Relaxed crystal structures

SrS3 (P-421m), relaxed in r2SCAN:
{"group": "P-42_1m", "cell": {"a": 6.752, "c": 3.961}, "sites": [["Sr", "2a", 0, 0, 0], ["S", "2c", 0, 0.5, 0.1936], ["S", "4e", 0.1846, 0.6846, 0.4734]]}

CaSe3 (P-421m), relaxed in r2SCAN:
{"group": "P-42_1m", "cell": {"a": 7.051, "c": 3.889}, "sites": [["Ca", "2a", 0, 0, 0], ["Se", "2c", 0, 0.5, 0.1467], ["Se", "4e", 0.2011, 0.7011, 0.4821]]}

SrSe3 (P-421m), relaxed in r2SCAN:
{"group": "P-42_1m", "cell": {"a": 7.199, "c": 4.06}, "sites": [["Sr", "2a", 0, 0, 0], ["Se", "2c", 0, 0.5, 0.1626], ["Se", "4e", 0.1964, 0.6964, 0.4847]]}

CaS3 (P-421m), relaxed in r2SCAN:
{"group": "P-42_1m", "cell": {"a": 6.593, "c": 3.781}, "sites": [["Ca", "2a", 0, 0, 0], ["S", "2c", 0, 0.5, 0.1708], ["S", "4e", 0.1896, 0.6896, 0.4611]]}

CaTe3 (P-421m), relaxed in r2SCAN:
{"group": "P-42_1m", "cell": {"a": 7.827, "c": 4.175}, "sites": [["Ca", "2a", 0, 0, 0], ["Te", "2c", 0, 0.5, 0.1755], ["Te", "4e", 0.2114, 0.7114, 0.5562]]}
